Relaxed point defects in Si5O4Se6 (C2221)

Each is one defect in a periodic cell, named by the atoms that it adds and removes. Nearby atoms may have rearranged, and its site needn't be the most stable one. Unless it was free, the lattice is the bulk crystal's, which may come from another functional.

One Se vacancy (O16Se23Si20, charge +2), loosely relaxed in r2SCAN:
59
Lattice="11.8993 0 0 0 -12.1184 0 5.9496 -6.0592 -11.8563" pbc="T T T"
Se 6 -12.068 -11.768
Se 12.023 -18.049 -11.672
Se 9.402 -15.358 -11.377
Se 15.217 -9.407 -11.378
Si 10.679 -7.688 -11.373
Se 8.278 -7.003 -11.04
Si 16.388 -13.476 -10.832
Si 8.153 -16.904 -10.567
Si 13.96 -11.058 -10.456
O 5.445 -14.574 -10.078
O 11.199 -8.504 -10.121
O 7.028 -16.561 -9.532
O 13.023 -10.267 -9.388
Se 15.114 -12.549 -9.191
Si 5.851 -15.56 -8.884
Si 11.746 -9.44 -8.888
Se 8.515 -12.709 -8.532
O 10.547 -10.428 -8.505
Se 14.378 -6.565 -8.539
O 4.647 -4.403 -8.476
O 6.467 -14.825 -7.604
O 12.117 -8.495 -7.647
Si 9.682 -11.17 -7.344
Si 3.715 -5.1 -7.333
Si 13.098 -7.445 -6.878
Si 7.33 -13.656 -6.845
Se 8.403 -9.5 -6.484
Se 14.426 -3.384 -6.429
Se 5.804 -12.249 -5.912
Se 11.194 -12.06 -5.898
Se 5.18 -6.083 -5.902
Se 11.677 -5.965 -5.92
Se 14.303 -8.679 -5.395
Se 8.573 -14.774 -5.31
Si 7.224 -10.728 -4.977
Si 13.18 -4.577 -4.946
Si 3.696 -7.048 -4.482
Si 9.759 -13.038 -4.425
O 6.25 -9.631 -4.256
O 12.304 -3.433 -4.184
O 4.601 -7.803 -3.352
O 10.722 -13.677 -3.269
Se 8.455 -11.585 -3.255
Se 2.462 -5.574 -3.262
Si 5.932 -8.647 -3.027
Si 11.899 -2.579 -2.887
Se 9.335 -5.514 -2.681
Se 3.306 -11.486 -2.625
O 7.17 -7.698 -2.649
O 1.299 -1.711 -2.368
O 5.608 -9.544 -1.694
Si 2.644 -1.277 -1.655
O 11.505 -3.508 -1.642
Si 8.069 -6.97 -1.498
Se 4.146 -2.93 -1.278
Si 4.699 -10.672 -1.025
Si 10.508 -4.602 -0.957
Se 9.243 -8.644 -0.483
Se 6.566 -5.976 -0.084

One Se vacancy (O16Se23Si20, charge -2), loosely relaxed in r2SCAN:
59
Lattice="11.8993 0 0 0 -12.1184 0 5.9496 -6.0592 -11.8563" pbc="T T T"
Se 6.038 -12.057 -11.81
Se 12.546 -12.075 -11.751
Se 8.978 -15.769 -11.686
Se 15.248 -9.41 -11.271
Si 10.445 -7.629 -11.074
Si 7.617 -17.657 -10.998
Si 16.505 -13.504 -10.817
Si 14.023 -11.068 -10.323
O 11.543 -8.588 -10.237
O 5.584 -14.56 -10.099
O 7.025 -16.734 -9.575
Se 9.038 -6.847 -9.519
O 13.162 -10.327 -9.159
Se 15.266 -12.562 -9.149
Si 6.029 -15.666 -8.989
Si 11.867 -9.373 -8.896
Se 8.662 -12.684 -8.604
O 4.647 -16.355 -8.468
O 10.652 -10.349 -8.467
Se 14.321 -6.344 -8.548
O 6.609 -14.84 -7.697
O 12.172 -8.393 -7.635
Si 9.762 -11.131 -7.372
Si 3.777 -4.987 -7.344
Si 7.459 -13.683 -6.953
Si 13.138 -7.325 -6.882
Se 8.429 -9.534 -6.471
Se 14.575 -3.3 -6.297
Se 5.245 -6.108 -6.004
Se 5.932 -12.317 -5.94
Se 11.264 -12 -5.884
Se 11.803 -5.824 -5.79
Se 14.343 -8.619 -5.452
Se 8.737 -14.793 -5.422
Si 7.282 -10.772 -4.947
Si 13.365 -4.476 -4.785
Si 3.789 -7.049 -4.516
Si 9.843 -13.06 -4.449
O 6.365 -9.642 -4.232
O 12.572 -3.324 -3.973
O 4.704 -7.822 -3.435
O 10.761 -13.722 -3.301
Se 8.515 -11.662 -3.26
Se 2.68 -5.569 -3.22
Se 3.582 -11.802 -3.021
Si 5.923 -8.76 -2.942
Si 12.025 -2.436 -2.72
O 7.141 -7.772 -2.496
Se 9.261 -5.523 -2.549
O 1.181 -1.445 -2.079
O 5.518 -9.665 -1.701
O 11.458 -3.476 -1.618
Si 8.03 -7.027 -1.359
Si 2.521 -0.873 -1.22
Si 4.444 -10.835 -1.148
Si 10.515 -4.564 -0.897
Se 3.655 -2.952 -0.81
Se 9.29 -8.662 -0.412
Se 5.962 -0.023 -0.044

One Se vacancy (O16Se23Si20, charge +1, atomic moments summing to 0.5 μB), relaxed in r2SCAN:
59
Lattice="11.8993 0 0 0 -12.1184 0 5.9496 -6.0592 -11.8563" pbc="T T T"
Se 6.01 -12.103 -11.779
Se 9.095 -15.255 -11.587
Se 11.806 -17.909 -11.473
Se 15.247 -9.404 -11.438
Si 10.506 -7.627 -11.314
Se 8.23 -6.975 -11.085
Si 16.389 -13.481 -10.818
Si 13.952 -11.016 -10.503
Si 8.525 -16.855 -10.122
O 11.077 -8.493 -10.1
O 5.434 -14.563 -10.05
O 13.004 -10.197 -9.469
O 7.115 -16.487 -9.444
Se 15.106 -12.492 -9.213
Si 5.889 -15.572 -8.886
Si 11.708 -9.421 -8.922
Se 14.38 -6.584 -8.596
Se 8.489 -12.732 -8.52
O 10.581 -10.476 -8.487
O 4.681 -4.448 -8.528
O 12.106 -8.492 -7.67
O 6.366 -14.785 -7.564
Si 3.749 -5.139 -7.394
Si 9.697 -11.213 -7.341
Si 13.108 -7.449 -6.92
Si 7.283 -13.657 -6.825
Se 14.492 -3.418 -6.466
Se 8.449 -9.555 -6.427
Se 5.203 -6.155 -5.969
Se 11.702 -5.946 -5.951
Se 5.787 -12.232 -5.881
Se 11.19 -12.137 -5.899
Se 14.309 -8.709 -5.449
Se 8.541 -14.825 -5.324
Si 13.241 -4.584 -4.975
Si 7.243 -10.765 -4.931
Si 3.715 -7.087 -4.527
Si 9.751 -13.109 -4.426
O 6.288 -9.66 -4.215
O 12.388 -3.428 -4.211
O 4.618 -7.831 -3.397
O 10.712 -13.769 -3.288
Se 2.53 -5.581 -3.307
Se 8.488 -11.643 -3.24
Si 5.931 -8.675 -2.996
Si 11.951 -2.599 -2.903
Se 9.37 -5.563 -2.684
Se 3.295 -11.452 -2.633
O 7.172 -7.713 -2.642
O 1.296 -1.686 -2.378
O 5.587 -9.534 -1.664
O 11.565 -3.57 -1.685
Si 2.618 -1.207 -1.617
Si 8.07 -6.986 -1.494
Se 4.202 -2.807 -1.322
Si 10.548 -4.627 -0.981
Si 4.548 -10.536 -0.948
Se 9.235 -8.647 -0.46
Se 6.57 -5.95 -0.119

One Se vacancy (O16Se23Si20, charge -1, atomic moments summing to 0.3 μB), loosely relaxed in r2SCAN:
59
Lattice="11.8993 0 0 0 -12.1184 0 5.9496 -6.0592 -11.8563" pbc="T T T"
Se 12.492 -12.128 -11.85
Se 9.217 -15.558 -11.463
Se 15.173 -9.449 -11.386
Si 8.115 -17.485 -10.887
Si 16.418 -13.536 -10.871
Si 10.477 -7.397 -10.906
Si 13.95 -11.09 -10.4
O 5.506 -14.591 -10.155
O 11.5 -8.469 -10.158
O 6.843 -16.85 -9.986
Si 6.038 -15.741 -9.158
Se 15.177 -12.591 -9.208
O 13.106 -10.31 -9.245
Se 9.216 -6.519 -9.234
Si 11.871 -9.321 -8.864
Se 8.763 -12.666 -8.691
O 4.755 -16.439 -8.471
Se 14.359 -6.33 -8.528
O 10.638 -10.263 -8.428
O 6.865 -14.998 -7.965
O 12.215 -8.354 -7.602
Si 9.759 -11.11 -7.373
Si 3.856 -5.011 -7.324
Si 7.559 -13.788 -7.127
Si 13.17 -7.274 -6.84
Se 8.372 -9.569 -6.457
Se 14.739 -3.273 -6.268
Se 5.93 -12.47 -6.132
Se 5.297 -6.153 -5.978
Se 11.245 -11.992 -5.883
Se 11.888 -5.714 -5.724
Se 8.809 -14.901 -5.583
Se 14.334 -8.6 -5.414
Si 7.215 -10.9 -5.026
Si 13.5 -4.389 -4.722
Si 9.814 -13.145 -4.536
Si 3.815 -7.055 -4.493
O 6.254 -9.823 -4.268
O 12.801 -3.184 -3.88
O 10.719 -13.824 -3.387
O 4.703 -7.897 -3.44
Se 8.42 -11.819 -3.334
Se 2.809 -5.515 -3.167
Si 5.919 -8.857 -3.001
Si 11.981 -2.429 -2.691
Se 3.259 -11.681 -2.628
O 7.163 -7.887 -2.603
Se 9.221 -5.597 -2.641
O 12.797 -1.339 -1.851
O 5.534 -9.713 -1.714
O 11.425 -3.573 -1.702
Si 8.001 -7.101 -1.449
Si 4.526 -10.797 -0.968
Si 10.452 -4.636 -0.98
Si 2.179 -0.715 -0.959
Se 9.239 -8.73 -0.461
Se 3.262 -2.656 -0.387
Se 0.02 -6.05 -0.002
Se 6.087 -0.011 -0.016

One Si vacancy (O16Se24Si19, charge -4), loosely relaxed in r2SCAN:
59
Lattice="11.8993 0 0 0 -12.1184 0 5.9496 -6.0592 -11.8563" pbc="T T T"
Se 12.484 -12.261 -11.653
Se 6.768 -6.246 -11.507
Se 15.267 -9.419 -11.27
Se 9.476 -15.814 -11.038
Si 16.583 -13.497 -10.955
O 5.742 -14.591 -10.348
Si 13.704 -10.838 -10.27
O 12.488 -9.544 -10.344
Si 8.27 -5.362 -9.978
Se 15.381 -12.541 -9.365
O 7.22 -16.463 -9.152
Si 5.98 -15.491 -9.035
Si 12.111 -9.71 -8.783
Se 14.32 -6.325 -8.778
O 4.608 -16.309 -8.728
Se 8.389 -12.412 -8.672
O 13.282 -10.866 -8.599
Se 9.307 -6.698 -8.641
O 10.621 -10.276 -8.471
O 6.204 -14.495 -7.766
O 12.306 -8.455 -7.773
Si 15.646 -4.937 -7.584
Si 9.67 -11.028 -7.404
Si 13.231 -7.332 -7.067
Si 7.187 -13.447 -7.032
Se 14.498 -15.397 -6.521
Se 8.45 -9.442 -6.332
Se 5.298 -5.979 -6.275
Se 11.132 -12.099 -6.02
Se 5.751 -12.084 -5.938
Se 11.844 -5.92 -5.948
Se 8.466 -14.755 -5.686
Se 14.531 -8.546 -5.639
Si 13.365 -4.517 -4.973
Si 7.249 -10.743 -4.88
Si 3.893 -6.887 -4.721
Si 9.651 -13.126 -4.62
O 12.458 -3.44 -4.179
O 6.312 -9.68 -4.105
O 4.867 -7.596 -3.657
O 10.551 -13.94 -3.567
Se 2.834 -5.383 -3.396
Se 8.391 -11.825 -3.258
Si 11.849 -2.563 -2.952
Si 5.823 -8.677 -2.93
Se 9.091 -5.546 -2.472
O 7.108 -7.869 -2.385
O 12.868 -1.465 -2.423
Se 3.404 -11.857 -2.345
O 5.018 -9.393 -1.774
O 11.31 -3.526 -1.789
Si 8.002 -7.131 -1.244
Si 2.129 -1.295 -1.208
Si 10.472 -4.597 -0.914
Si 4.776 -10.766 -0.832
Se 2.982 -3.178 -0.616
Se 9.394 -8.743 -0.508
Se 6.627 -11.701 -0.264
Se 0.156 -6.028 -0.191

One Si vacancy (O16Se24Si19, charge -3, atomic moments summing to 0.6 μB), loosely relaxed in r2SCAN:
59
Lattice="11.8993 0 0 0 -12.1184 0 5.9496 -6.0592 -11.8563" pbc="T T T"
Se 12.485 -12.262 -11.665
Se 6.773 -6.278 -11.508
Se 15.284 -9.429 -11.27
Se 9.373 -15.73 -11.116
Si 16.583 -13.5 -10.946
O 5.748 -14.593 -10.341
Si 13.72 -10.853 -10.271
O 12.501 -9.556 -10.345
Si 8.281 -5.321 -9.998
Se 15.395 -12.549 -9.339
O 7.211 -16.476 -9.163
Si 5.976 -15.488 -9.023
Si 12.122 -9.724 -8.784
Se 14.346 -6.357 -8.766
O 4.608 -16.306 -8.72
Se 8.41 -12.437 -8.655
Se 9.397 -6.681 -8.75
O 13.292 -10.876 -8.601
O 10.628 -10.286 -8.474
O 12.306 -8.466 -7.774
O 6.223 -14.512 -7.747
Si 15.634 -4.925 -7.578
Si 9.677 -11.029 -7.402
Si 13.227 -7.346 -7.06
Si 7.192 -13.447 -7.017
Se 14.454 -15.398 -6.539
Se 8.455 -9.417 -6.366
Se 5.271 -5.936 -6.227
Se 5.754 -12.065 -5.952
Se 11.132 -12.101 -6.013
Se 11.812 -5.931 -5.985
Se 8.45 -14.733 -5.626
Se 14.544 -8.554 -5.641
Si 13.317 -4.518 -5.003
Si 7.244 -10.704 -4.911
Si 3.872 -6.888 -4.704
Si 9.664 -13.107 -4.593
O 12.412 -3.438 -4.205
O 6.296 -9.657 -4.124
O 4.847 -7.58 -3.627
O 10.557 -13.899 -3.514
Se 2.772 -5.389 -3.408
Se 8.433 -11.732 -3.278
Si 11.845 -2.576 -2.953
Si 5.826 -8.659 -2.939
Se 9.108 -5.55 -2.499
O 7.116 -7.873 -2.386
O 12.917 -1.521 -2.421
Se 3.472 -11.937 -2.341
O 5.038 -9.406 -1.781
O 11.339 -3.54 -1.779
Si 8.016 -7.122 -1.255
Si 2.133 -1.305 -1.193
Si 10.475 -4.614 -0.923
Si 4.719 -10.722 -0.814
Se 9.408 -8.75 -0.527
Se 3.065 -3.137 -0.54
Se 6.474 -11.813 -0.182
Se 0.163 -6.052 -0.211

One interstitial Se atom (O16Se25Si20, charge -2), loosely relaxed in r2SCAN:
61
Lattice="11.8993 0 0 0 -12.1184 0 5.9496 -6.0592 -11.8563" pbc="T T T"
Se 12.032 -18.079 -11.772
Se 9.395 -15.28 -11.524
Se 15.357 -9.381 -11.371
Si 16.517 -13.487 -10.905
Si 10.58 -7.385 -10.859
Si 14.097 -11.038 -10.455
O 5.545 -14.577 -10.157
O 11.554 -8.479 -10.12
Si 7.215 -5.982 -9.866
O 7.105 -16.539 -9.368
O 13.195 -10.325 -9.312
Se 15.278 -12.548 -9.245
Se 9.294 -6.597 -9.163
Si 5.928 -15.548 -8.921
Si 11.899 -9.455 -8.898
Se 5.651 -7.193 -8.84
Se 8.581 -12.67 -8.637
O 10.662 -10.459 -8.623
Se 14.289 -6.707 -8.569
O 4.62 -16.368 -8.476
O 6.412 -14.649 -7.663
Si 4.143 -5.565 -7.607
Si 9.76 -11.143 -7.461
O 12.185 -8.675 -7.516
Si 7.349 -13.546 -6.944
Si 13.131 -7.535 -6.816
Se 8.531 -9.458 -6.562
Se 14.568 -3.786 -6.468
Se 5.878 -12.108 -5.969
Se 11.257 -12.063 -6.004
Se 11.682 -6.141 -5.796
Se 5.293 -6.098 -5.654
Se 8.586 -14.724 -5.433
Se 14.439 -8.716 -5.37
Si 7.333 -10.631 -5.03
Si 13.259 -4.69 -4.961
Si 9.822 -13.036 -4.529
O 6.415 -9.496 -4.328
Si 3.737 -7.063 -4.336
O 12.305 -3.542 -4.281
O 10.761 -13.741 -3.409
Se 8.579 -11.547 -3.344
O 4.641 -7.865 -3.244
Se 2.419 -5.66 -3.152
Si 6.002 -8.688 -2.979
Si 12.007 -2.586 -3.023
Se 3.586 -11.616 -2.671
Se 9.363 -5.469 -2.669
O 1.409 -1.708 -2.68
O 7.2 -7.646 -2.626
O 5.833 -9.713 -1.77
O 11.581 -3.476 -1.737
Si 8.106 -6.943 -1.481
Si 2.281 -0.912 -1.538
Si 10.615 -4.548 -0.997
Si 4.641 -10.47 -0.889
Se 9.321 -8.62 -0.537
Se 3.413 -2.575 -0.465
Se 0.688 -12.098 -0.226
Se 0.153 -6.013 -0.024
Se 6.66 -5.949 -0.03

One interstitial Se atom (O16Se25Si20, charge -1, atomic moments summing to 0.6 μB), relaxed in r2SCAN:
61
Lattice="11.8993 0 0 0 -12.1184 0 5.9496 -6.0592 -11.8563" pbc="T T T"
Se 6.111 -12.091 -11.789
Se 15.287 -9.461 -11.28
Si 16.548 -13.567 -10.867
Si 10.575 -7.351 -10.785
Si 14.066 -11.147 -10.407
O 5.59 -14.677 -10.144
O 11.539 -8.497 -10.112
Si 7.341 -6.056 -9.869
Se 5.999 -7.679 -9.538
O 13.169 -10.394 -9.285
O 7.018 -16.697 -9.181
Se 15.276 -12.655 -9.208
Se 9.537 -6.216 -9.143
Si 5.881 -15.624 -8.86
Si 11.897 -9.48 -8.892
Se 8.591 -12.751 -8.618
O 10.675 -10.49 -8.593
O 4.494 -16.351 -8.459
Se 14.315 -6.559 -8.52
O 6.35 -14.696 -7.616
Si 9.766 -11.201 -7.453
O 12.228 -8.645 -7.546
Si 15.567 -5.074 -7.349
Si 7.318 -13.593 -6.93
Si 13.157 -7.52 -6.821
Se 8.566 -9.484 -6.605
Se 14.33 -3.445 -6.36
Se 5.872 -12.084 -6.033
Se 11.229 -12.135 -5.961
Se 5.176 -6.038 -5.942
Se 11.695 -6.125 -5.77
Se 8.517 -14.756 -5.378
Se 14.437 -8.715 -5.365
Si 7.343 -10.63 -5.091
Si 13.179 -4.667 -4.845
Si 9.762 -13.07 -4.487
Si 3.782 -7.041 -4.453
O 6.433 -9.462 -4.424
O 12.261 -3.552 -4.104
Se 8.531 -11.532 -3.362
O 4.759 -7.76 -3.374
O 10.663 -13.768 -3.328
Se 2.562 -5.588 -3.203
Si 6.061 -8.663 -3.068
Si 11.917 -2.562 -2.876
Se 3.709 -11.843 -2.841
O 7.283 -7.693 -2.64
Se 9.4 -5.481 -2.596
O 1.275 -1.628 -2.519
O 5.824 -9.719 -1.887
O 11.538 -3.446 -1.583
Si 8.157 -7 -1.459
Si 2.299 -0.866 -1.5
Si 4.702 -10.64 -1.119
Si 10.603 -4.574 -0.882
Se 9.386 -8.681 -0.54
Se 1.179 -11.429 -0.26
Se 3.255 -2.523 -0.285
Se 6.11 -12.084 -0.012
Se 3.338 -9.312 -0.021
Se 6.657 -6.077 -0.007

One interstitial Si atom (O16Se24Si21, charge +2), relaxed in r2SCAN:
61
Lattice="11.8993 0 0 0 -12.1184 0 5.9496 -6.0592 -11.8563" pbc="T T T"
Se 6.693 -6.099 -11.812
Se 6.185 -11.97 -11.672
Se 12.751 -12.203 -11.643
Se 9.369 -15.557 -11.299
Se 15.434 -9.387 -11.148
Si 16.659 -13.619 -10.92
Si 10.644 -7.506 -10.929
Si 8.17 -17.255 -10.369
Si 14.167 -11.066 -10.309
O 5.7 -14.698 -10.181
O 11.621 -8.609 -10.212
O 7.248 -16.556 -9.21
O 13.207 -10.434 -9.173
Se 9.434 -6.621 -9.211
Se 15.604 -12.547 -9.122
Si 5.95 -15.665 -8.898
Si 5.957 -11.056 -8.917
Si 11.902 -9.496 -8.899
Se 8.2 -12.547 -8.673
O 10.597 -10.432 -8.626
Se 14.372 -6.625 -8.584
O 4.646 -4.429 -8.586
O 6.206 -14.699 -7.614
O 12.188 -8.614 -7.583
Si 9.637 -11.063 -7.489
Si 3.73 -5.133 -7.426
Si 7.139 -13.613 -6.877
Si 13.161 -7.509 -6.866
Se 8.373 -9.386 -6.645
Se 14.421 -3.44 -6.5
Se 11.052 -12.198 -6.153
Se 5.715 -11.967 -6.122
Se 5.213 -6.078 -5.978
Se 11.711 -6.051 -5.911
Se 8.393 -14.76 -5.43
Se 14.406 -8.691 -5.363
Si 7.252 -10.559 -5.045
Si 13.199 -4.615 -4.976
Si 9.674 -13.076 -4.561
Si 3.76 -7 -4.479
O 6.352 -9.472 -4.265
O 12.248 -3.509 -4.242
O 10.624 -13.76 -3.444
Se 8.437 -11.566 -3.407
O 4.709 -7.677 -3.339
Se 2.556 -5.489 -3.295
Si 11.895 -2.551 -2.999
Si 5.954 -8.609 -2.944
Se 3.393 -11.554 -2.647
O 13.147 -1.628 -2.603
O 7.229 -7.707 -2.492
Se 9.424 -5.52 -2.531
O 5.592 -9.567 -1.703
O 11.5 -3.416 -1.677
Si 2.194 -0.95 -1.462
Si 8.18 -7.024 -1.378
Si 4.645 -10.674 -0.967
Si 10.6 -4.502 -0.896
Se 3.449 -2.635 -0.571
Se 9.459 -8.713 -0.509
Se 6.141 -12.105 -0.033

One interstitial Si atom (O16Se24Si21, charge +1, atomic moments summing to 0.4 μB), relaxed in r2SCAN:
61
Lattice="11.8993 0 0 0 -12.1184 0 5.9496 -6.0592 -11.8563" pbc="T T T"
Se 12.618 -12.119 -11.827
Se 6.676 -6.067 -11.843
Se 6.106 -12.03 -11.71
Se 9.358 -15.529 -11.342
Se 15.312 -9.424 -11.29
Si 16.54 -13.591 -10.883
Si 10.611 -7.475 -10.921
Si 8.15 -17.216 -10.407
Si 14.057 -11.095 -10.407
O 5.595 -14.688 -10.177
O 11.579 -8.569 -10.197
O 7.231 -16.511 -9.263
Se 15.343 -12.57 -9.19
O 13.171 -10.403 -9.243
Se 9.398 -6.571 -9.221
Si 5.953 -15.61 -8.897
Si 5.953 -11.324 -8.908
Si 11.902 -9.463 -8.898
Se 8.467 -12.573 -8.608
O 10.63 -10.4 -8.555
Se 14.402 -6.568 -8.576
O 4.673 -4.389 -8.531
O 6.313 -14.685 -7.619
O 12.227 -8.572 -7.599
Si 9.746 -11.09 -7.388
Si 3.754 -5.097 -7.388
Si 7.263 -13.585 -6.914
Si 13.191 -7.473 -6.876
Se 8.488 -9.418 -6.512
Se 14.439 -3.413 -6.459
Se 5.791 -12.028 -6.087
Se 11.187 -12.105 -5.963
Se 5.227 -6.057 -5.947
Se 11.73 -6.035 -5.91
Se 8.494 -14.763 -5.44
Se 14.42 -8.677 -5.385
Si 7.276 -10.607 -5.015
Si 13.209 -4.604 -4.96
Si 9.714 -13.07 -4.514
Si 3.767 -7.001 -4.478
O 6.327 -9.521 -4.279
O 12.253 -3.509 -4.228
O 10.621 -13.78 -3.374
Se 8.431 -11.605 -3.341
O 4.703 -7.701 -3.347
Se 2.557 -5.502 -3.283
Si 5.957 -8.634 -2.975
Si 11.893 -2.574 -2.968
Se 3.393 -11.567 -2.657
O 7.232 -7.729 -2.564
Se 9.427 -5.566 -2.598
O 13.151 -1.648 -2.591
O 5.593 -9.572 -1.719
O 11.521 -3.466 -1.669
Si 2.185 -0.947 -1.46
Si 8.14 -7.022 -1.422
Si 4.639 -10.665 -0.982
Si 10.575 -4.552 -0.93
Se 3.432 -2.622 -0.554
Se 9.358 -8.714 -0.494
Se 6.119 -12.094 -0.031

O in place of one Si atom (O17Se24Si19, charge -2), loosely relaxed in r2SCAN:
60
Lattice="11.8993 0 0 0 -12.1184 0 5.9496 -6.0592 -11.8563" pbc="T T T"
Se 9.922 -14.906 -11.723
Se 12.599 -12.031 -11.65
Se 6.875 -17.988 -11.53
Se 15.434 -9.445 -11.244
O 8.61 -17.637 -10.942
Si 10.517 -7.466 -10.886
Si 16.541 -13.626 -10.812
Si 14.16 -11.065 -10.306
O 5.587 -14.724 -10.137
O 11.428 -8.624 -10.142
Se 9.228 -6.338 -9.393
O 13.313 -10.23 -9.196
Se 15.371 -12.584 -9.134
O 7.102 -16.651 -8.884
Si 11.901 -9.502 -8.891
Si 5.935 -15.656 -8.808
Se 8.543 -12.797 -8.619
O 10.83 -10.673 -8.581
Se 14.216 -6.492 -8.58
O 4.453 -16.354 -8.516
O 6.072 -14.503 -7.601
O 12.084 -8.558 -7.583
Si 9.842 -11.345 -7.479
Si 15.554 -5.059 -7.404
Si 7.163 -13.528 -6.943
Si 13.078 -7.477 -6.872
Se 8.796 -9.537 -6.607
Se 14.401 -3.42 -6.343
Se 5.157 -6.144 -6.065
Se 11.206 -12.388 -5.974
Se 5.881 -11.892 -5.998
Se 11.675 -6.045 -5.791
Se 14.327 -8.753 -5.462
Se 8.286 -14.769 -5.391
Si 7.464 -10.551 -5.09
Si 13.233 -4.648 -4.863
Si 3.756 -7.129 -4.563
Si 9.657 -13.204 -4.507
O 6.708 -9.264 -4.459
O 12.353 -3.517 -4.11
O 4.701 -7.914 -3.513
Se 8.59 -11.552 -3.385
Se 2.608 -5.649 -3.269
O 10.487 -1.867 -3.347
Si 6.036 -8.715 -3.084
Si 11.84 -2.614 -2.878
Se 3.303 -11.586 -2.595
Se 9.254 -5.542 -2.507
O 7.056 -7.655 -2.416
O 12.924 -1.528 -2.441
O 5.803 -9.982 -2.154
O 11.534 -3.589 -1.635
Si 2.057 -0.851 -1.351
Si 8.012 -7.012 -1.284
Si 4.681 -10.5 -1.027
Si 10.591 -4.671 -0.885
Se 3.232 -2.606 -0.453
Se 9.221 -8.709 -0.383
Se 6.023 -0.091 -0.132
Se 0.142 -6.162 -0.008

O in place of one Si atom (O17Se24Si19, charge -4), loosely relaxed in r2SCAN:
60
Lattice="11.8993 0 0 0 -12.1184 0 5.9496 -6.0592 -11.8563" pbc="T T T"
Se 12.671 -12.271 -11.75
Se 11.757 -18.041 -11.729
Se 9.588 -14.815 -11.661
Se 15.398 -9.526 -11.374
Si 16.701 -13.684 -10.891
Si 10.45 -7.44 -10.595
Si 14.182 -11.2 -10.429
O 11.634 -8.648 -10.344
O 5.769 -14.745 -10.206
O 7.001 -16.928 -9.576
O 13.271 -10.444 -9.326
Se 15.461 -12.662 -9.24
Si 11.979 -9.49 -9.028
Si 6.118 -15.715 -8.864
Se 8.554 -12.583 -8.679
Se 9.595 -6.863 -8.708
O 10.782 -10.495 -8.605
Se 14.505 -6.523 -8.632
O 4.603 -16.309 -8.511
O 7.282 -4.47 -8.04
O 6.157 -14.374 -7.796
O 12.414 -8.655 -7.708
Si 9.811 -11.139 -7.487
Si 3.805 -5.023 -7.415
Si 7.22 -13.456 -7.048
Si 13.272 -7.489 -6.994
Se 8.64 -9.429 -6.594
Se 14.454 -3.422 -6.395
Se 11.236 -12.14 -5.995
Se 5.871 -11.973 -5.986
Se 11.785 -6.08 -6.039
Se 5.288 -6.034 -5.997
Se 8.455 -14.706 -5.565
Se 14.489 -8.663 -5.463
Si 7.416 -10.601 -5.072
Si 13.235 -4.689 -4.965
Si 9.741 -13.112 -4.565
Si 3.847 -7.018 -4.525
O 6.52 -9.418 -4.418
O 12.24 -3.613 -4.284
O 10.629 -1.788 -3.473
Se 8.589 -11.572 -3.362
O 4.788 -7.755 -3.435
Se 2.603 -5.578 -3.283
Si 5.992 -8.759 -3.033
Si 11.923 -2.65 -3.01
O 13.235 -1.817 -2.668
Se 9.315 -5.655 -2.596
O 7.22 -7.863 -2.475
Se 3.086 -11.502 -2.441
O 5.601 -9.904 -2.015
O 11.519 -3.635 -1.795
Si 8.156 -7.171 -1.356
Si 1.75 -0.883 -1.313
Si 10.635 -4.711 -0.99
Si 4.441 -10.418 -0.901
Se 9.451 -8.82 -0.49
Se 3.123 -2.46 -0.27
Se 11.861 -0.203 -0.319
Se 0.236 -6.159 -0.104

O in place of one Si atom (O17Se24Si19, charge -1, atomic moments summing to 0.6 μB), loosely relaxed in r2SCAN:
60
Lattice="11.8993 0 0 0 -12.1184 0 5.9496 -6.0592 -11.8563" pbc="T T T"
Se 6.085 -12.187 -11.851
Se 12.593 -11.997 -11.806
Se 6.944 -17.935 -11.56
Se 9.697 -15.25 -11.402
Se 15.389 -9.459 -11.267
O 8.708 -17.668 -11.013
Si 16.497 -13.603 -10.861
Si 10.548 -7.502 -10.897
Si 14.114 -11.098 -10.353
O 5.515 -14.715 -10.173
O 11.452 -8.636 -10.144
Se 9.267 -6.335 -9.422
O 7.186 -16.593 -9.191
Se 15.282 -12.64 -9.178
O 13.247 -10.314 -9.223
Si 5.982 -15.67 -8.907
Si 11.893 -9.509 -8.872
Se 8.527 -12.73 -8.589
O 4.58 -16.453 -8.512
O 10.747 -10.585 -8.521
Se 14.314 -6.537 -8.547
O 6.184 -14.603 -7.65
O 12.134 -8.554 -7.587
Si 9.783 -11.277 -7.413
Si 3.729 -5.085 -7.388
Si 7.195 -13.578 -6.946
Si 13.117 -7.471 -6.863
Se 8.64 -9.537 -6.518
Se 14.454 -3.427 -6.379
Se 5.823 -12.022 -6.002
Se 5.178 -6.148 -5.977
Se 11.172 -12.286 -5.919
Se 11.704 -6.001 -5.853
Se 8.364 -14.794 -5.413
Se 14.325 -8.725 -5.4
Si 7.329 -10.639 -5.04
Si 13.236 -4.604 -4.896
Si 9.649 -13.187 -4.483
Si 3.734 -7.092 -4.498
O 6.467 -9.443 -4.358
O 12.356 -3.466 -4.144
O 4.643 -7.855 -3.388
Se 8.5 -11.6 -3.343
Se 2.567 -5.592 -3.258
O 10.509 -1.816 -3.323
Si 5.989 -8.666 -3.025
Si 11.861 -2.583 -2.891
Se 3.364 -11.547 -2.598
O 7.128 -7.619 -2.561
Se 9.317 -5.481 -2.587
O 12.973 -1.506 -2.465
O 5.745 -9.712 -1.837
O 11.567 -3.546 -1.632
Si 8.066 -6.965 -1.408
Si 2.101 -0.861 -1.367
Si 4.697 -10.634 -0.972
Si 10.605 -4.638 -0.91
Se 9.24 -8.681 -0.497
Se 3.296 -2.612 -0.505
Se 6.092 -0.102 -0.101
